Relaxed structures from a DFT study of these cases:
- Pt in place of one Ru atom 1.3 Å below the Al-terminated RuAl(100) surface
- Pt in place of one Ru atom 4.3 Å below the Al-terminated RuAl(100) surface

They can include metastable forms, forms that only their symmetry keeps from distorting, and reference structures, such as a clean host or a free molecule. Many lattices were held, and may come from another functional. Learned potentials proposed many of the starting structures, and made any amorphous part.

A slab (40 Al, 1 Pt and 31 Ru atoms), relaxed in rev-vdW-DF2 with the first 24 atoms held:
72
Lattice="8.4615 0 0 0 8.4615 0 0 0 25.5" pbc="T T F"
Al 0 0 5.5
Al 4.231 0 5.5
Al 2.115 2.115 5.5
Al 6.346 2.115 5.5
Al 0 4.231 5.5
Al 4.231 4.231 5.5
Al 2.115 6.346 5.5
Al 6.346 6.346 5.5
Ru 2.115 0 6.996
Ru 6.346 0 6.996
Ru 0 2.115 6.996
Ru 4.231 2.115 6.996
Ru 2.115 4.231 6.996
Ru 6.346 4.231 6.996
Ru 0 6.346 6.996
Ru 4.231 6.346 6.996
Al 0 0 8.492
Al 4.231 0 8.492
Al 2.115 2.115 8.492
Al 6.346 2.115 8.492
Al 0 4.231 8.492
Al 4.231 4.231 8.492
Al 2.115 6.346 8.492
Al 6.346 6.346 8.492
Ru 2.115 0 9.987
Ru 6.346 0 9.985
Ru -0.001 2.116 9.986
Ru 4.231 2.116 9.985
Ru 2.115 4.231 9.985
Ru 6.346 4.231 9.985
Ru -0.001 6.346 9.985
Ru 4.231 6.346 9.985
Al 0.002 0.001 11.471
Al 4.227 0.001 11.471
Al 2.115 2.114 11.471
Al 6.346 2.122 11.475
Al 4.237 4.231 11.475
Al 8.455 4.231 11.475
Al 2.115 6.35 11.471
Al 6.346 6.34 11.475
Ru 6.345 0.001 12.947
Ru 2.114 4.232 12.947
Ru 2.114 0.001 12.977
Ru 0.001 2.115 12.977
Ru 4.228 2.115 12.976
Ru 6.346 4.231 12.98
Ru 0 6.349 12.976
Ru 4.229 6.349 12.976
Al 4.275 0.001 14.417
Al 8.415 0.001 14.418
Al 2.114 2.162 14.418
Al 2.115 6.303 14.417
Al 6.345 2.116 14.451
Al -0.001 4.232 14.451
Al 4.229 4.232 14.45
Al 6.345 6.348 14.45
Pt 2.114 0.001 15.975
Ru 6.344 0.002 15.999
Ru 2.114 4.233 15.999
Ru 6.345 4.232 16.035
Ru 0.029 2.087 16.052
Ru 4.199 2.087 16.052
Ru 0.029 6.378 16.052
Ru 4.199 6.378 16.052
Al 4.284 0.002 17.33
Al 8.406 0.001 17.33
Al 6.345 2.11 17.267
Al 2.114 2.172 17.33
Al 0.006 4.232 17.267
Al 4.223 4.232 17.265
Al 2.114 6.293 17.33
Al 6.345 6.353 17.265

A slab (40 Al, 1 Pt and 31 Ru atoms), relaxed in rev-vdW-DF2 with the first 24 atoms held:
72
Lattice="8.4615 0 0 0 8.4615 0 0 0 25.5" pbc="T T F"
Al 0 0 5.5
Al 4.231 0 5.5
Al 2.115 2.115 5.5
Al 6.346 2.115 5.5
Al 0 4.231 5.5
Al 4.231 4.231 5.5
Al 2.115 6.346 5.5
Al 6.346 6.346 5.5
Ru 2.115 0 6.996
Ru 6.346 0 6.996
Ru 0 2.115 6.996
Ru 4.231 2.115 6.996
Ru 2.115 4.231 6.996
Ru 6.346 4.231 6.996
Ru 0 6.346 6.996
Ru 4.231 6.346 6.996
Al 0 0 8.492
Al 4.231 0 8.492
Al 2.115 2.115 8.492
Al 6.346 2.115 8.492
Al 0 4.231 8.492
Al 4.231 4.231 8.492
Al 2.115 6.346 8.492
Al 6.346 6.346 8.492
Ru 2.116 0.001 9.99
Ru 6.345 0.001 9.99
Ru 0 2.115 9.976
Ru 4.231 2.115 9.987
Ru 2.116 4.23 9.99
Ru 6.345 4.23 9.99
Ru 0 6.346 10.004
Ru 4.231 6.346 9.976
Al 0 0.039 11.457
Al 4.231 0.005 11.487
Al 2.12 2.115 11.487
Al 6.341 2.116 11.487
Al 0 4.192 11.457
Al 4.231 4.226 11.487
Al 2.154 6.346 11.457
Al 6.308 6.346 11.457
Ru 0 2.116 12.976
Ru 4.23 2.116 12.979
Ru 2.102 4.244 12.981
Ru 6.359 4.244 12.981
Pt 0 6.346 12.975
Ru 4.231 6.347 12.976
Ru 2.102 8.448 12.981
Ru 6.359 8.448 12.981
Al 0 0.043 14.484
Al 4.23 0.005 14.461
Al 2.12 2.115 14.462
Al 6.341 2.115 14.461
Al 0 4.186 14.484
Al 4.23 4.226 14.461
Al 2.159 6.346 14.484
Al 6.302 6.346 14.484
Ru 0 2.115 16.046
Ru 4.23 2.115 16.036
Ru 2.114 4.231 16.029
Ru 6.347 4.231 16.028
Ru 0 6.345 15.976
Ru 4.23 6.346 16.046
Ru 2.114 8.46 16.028
Ru 6.347 8.46 16.028
Al 4.231 0.001 17.291
Al 2.117 2.114 17.29
Al 6.344 2.114 17.29
Al 0 4.245 17.283
Al 4.231 4.228 17.29
Al 2.1 6.346 17.283
Al 6.362 6.345 17.283
Al 0 8.445 17.282
